Relaxed structures: Ac2SeSBr2

Biaxial strain was applied to Ac2SeSBr2 in the (001) plane. Positive strain is tensile. The atoms and the rest of the lattice relaxed, so that the only stress is the imposed one.

Ac2SeSBr2 (P-4m2), relaxed in PBEsol+SOC (VASP):
{"group": "P-4m2", "cell": {"a": 5.118, "c": 7.288}, "sites": [["Ac", "2g", 0, 0.5, 0.2108], ["Br", "1c", 0.5, 0.5, 0.5], ["Br", "1d", 0, 0, 0.5], ["S", "1b", 0.5, 0.5, 0], ["Se", "1a", 0, 0, 0]]}

Ac2SeSBr2 (P-4m2), relaxed in r2SCAN+D3(BJ) (our DFT code):
{"group": "P-4m2", "cell": {"a": 5.149, "c": 7.331}, "sites": [["Ac", "2g", 0, 0.5, 0.2108], ["Br", "1c", 0.5, 0.5, 0.5], ["Br", "1d", 0, 0, 0.5], ["S", "1b", 0.5, 0.5, 0], ["Se", "1a", 0, 0, 0]]}

Ac2SeSBr2 (P-4m2), +0.5% biaxial strain in the (001) plane, relaxed in r2SCAN (our DFT code):
{"group": "P-4m2", "cell": {"a": 5.223, "c": 7.388}, "sites": [["Ac", "2g", 0, 0.5, 0.2086], ["Br", "1c", 0.5, 0.5, 0.5], ["Br", "1d", 0, 0, 0.5], ["S", "1b", 0.5, 0.5, 0], ["Se", "1a", 0, 0, 0]]}

Ac2SeSBr2 (P-4m2), +0.5% biaxial strain in the (001) plane, relaxed in PBEsol (our DFT code):
{"group": "P-4m2", "cell": {"a": 5.143, "c": 7.27}, "sites": [["Ac", "2g", 0, 0.5, 0.2104], ["Br", "1c", 0.5, 0.5, 0.5], ["Br", "1d", 0, 0, 0.5], ["S", "1b", 0.5, 0.5, 0], ["Se", "1a", 0, 0, 0]]}

Ac2SeSBr2 (P-4m2), +0.5% biaxial strain in the (001) plane, relaxed in r2SCAN+D3(BJ) (our DFT code):
{"group": "P-4m2", "cell": {"a": 5.174, "c": 7.31}, "sites": [["Ac", "2g", 0, 0.5, 0.2103], ["Br", "1c", 0.5, 0.5, 0.5], ["Br", "1d", 0, 0, 0.5], ["S", "1b", 0.5, 0.5, 0], ["Se", "1a", 0, 0, 0]]}

Ac2SeSBr2 (P-4m2), +1% biaxial strain in the (001) plane, relaxed in r2SCAN (our DFT code):
{"group": "P-4m2", "cell": {"a": 5.249, "c": 7.367}, "sites": [["Ac", "2g", 0, 0.5, 0.208], ["Br", "1c", 0.5, 0.5, 0.5], ["Br", "1d", 0, 0, 0.5], ["S", "1b", 0.5, 0.5, 0], ["Se", "1a", 0, 0, 0]]}

Ac2SeSBr2 (P-4m2), +1% biaxial strain in the (001) plane, relaxed in PBEsol (our DFT code):
{"group": "P-4m2", "cell": {"a": 5.169, "c": 7.248}, "sites": [["Ac", "2g", 0, 0.5, 0.2099], ["Br", "1c", 0.5, 0.5, 0.5], ["Br", "1d", 0, 0, 0.5], ["S", "1b", 0.5, 0.5, 0], ["Se", "1a", 0, 0, 0]]}

Ac2SeSBr2 (P-4m2), +1% biaxial strain in the (001) plane, relaxed in r2SCAN+D3(BJ) (our DFT code):
{"group": "P-4m2", "cell": {"a": 5.2, "c": 7.289}, "sites": [["Ac", "2g", 0, 0.5, 0.2098], ["Br", "1c", 0.5, 0.5, 0.5], ["Br", "1d", 0, 0, 0.5], ["S", "1b", 0.5, 0.5, 0], ["Se", "1a", 0, 0, 0]]}

Ac2SeSBr2 (P-4m2), +1.5% biaxial strain in the (001) plane, relaxed in r2SCAN (our DFT code):
{"group": "P-4m2", "cell": {"a": 5.275, "c": 7.348}, "sites": [["Ac", "2g", 0, 0.5, 0.2075], ["Br", "1c", 0.5, 0.5, 0.5], ["Br", "1d", 0, 0, 0.5], ["S", "1b", 0.5, 0.5, 0], ["Se", "1a", 0, 0, 0]]}

Ac2SeSBr2 (P-4m2), +1.5% biaxial strain in the (001) plane, relaxed in PBEsol (our DFT code):
{"group": "P-4m2", "cell": {"a": 5.195, "c": 7.227}, "sites": [["Ac", "2g", 0, 0.5, 0.2093], ["Br", "1c", 0.5, 0.5, 0.5], ["Br", "1d", 0, 0, 0.5], ["S", "1b", 0.5, 0.5, 0], ["Se", "1a", 0, 0, 0]]}

Ac2SeSBr2 (P-4m2), +1.5% biaxial strain in the (001) plane, relaxed in PBEsol+SOC (VASP):
{"group": "P-4m2", "cell": {"a": 5.194, "c": 7.223}, "sites": [["Ac", "2g", 0, 0.5, 0.2092], ["Br", "1c", 0.5, 0.5, 0.5], ["Br", "1d", 0, 0, 0.5], ["S", "1b", 0.5, 0.5, 0], ["Se", "1a", 0, 0, 0]]}

Ac2SeSBr2 (P-4m2), +1.5% biaxial strain in the (001) plane, relaxed in r2SCAN+D3(BJ) (our DFT code):
{"group": "P-4m2", "cell": {"a": 5.226, "c": 7.269}, "sites": [["Ac", "2g", 0, 0.5, 0.2092], ["Br", "1c", 0.5, 0.5, 0.5], ["Br", "1d", 0, 0, 0.5], ["S", "1b", 0.5, 0.5, 0], ["Se", "1a", 0, 0, 0]]}

Ac2SeSBr2 (P-4m2), +1.5% biaxial strain in the (001) plane, other dimensions held, relaxed in r2SCAN (our DFT code):
{"group": "P-4m2", "cell": {"a": 5.275, "c": 7.411}, "sites": [["Ac", "2g", 0, 0.5, 0.2071], ["Br", "1c", 0.5, 0.5, 0.5], ["Br", "1d", 0, 0, 0.5], ["S", "1b", 0.5, 0.5, 0], ["Se", "1a", 0, 0, 0]]}

Ac2SeSBr2 (P-4m2), +1.5% biaxial strain in the (001) plane, other dimensions held, relaxed in PBEsol (our DFT code):
{"group": "P-4m2", "cell": {"a": 5.195, "c": 7.296}, "sites": [["Ac", "2g", 0, 0.5, 0.2089], ["Br", "1c", 0.5, 0.5, 0.5], ["Br", "1d", 0, 0, 0.5], ["S", "1b", 0.5, 0.5, 0], ["Se", "1a", 0, 0, 0]]}

Ac2SeSBr2 (P-4m2), +1.5% biaxial strain in the (001) plane, other dimensions held, relaxed in r2SCAN+D3(BJ) (our DFT code):
{"group": "P-4m2", "cell": {"a": 5.226, "c": 7.331}, "sites": [["Ac", "2g", 0, 0.5, 0.2089], ["Br", "1c", 0.5, 0.5, 0.5], ["Br", "1d", 0, 0, 0.5], ["S", "1b", 0.5, 0.5, 0], ["Se", "1a", 0, 0, 0]]}
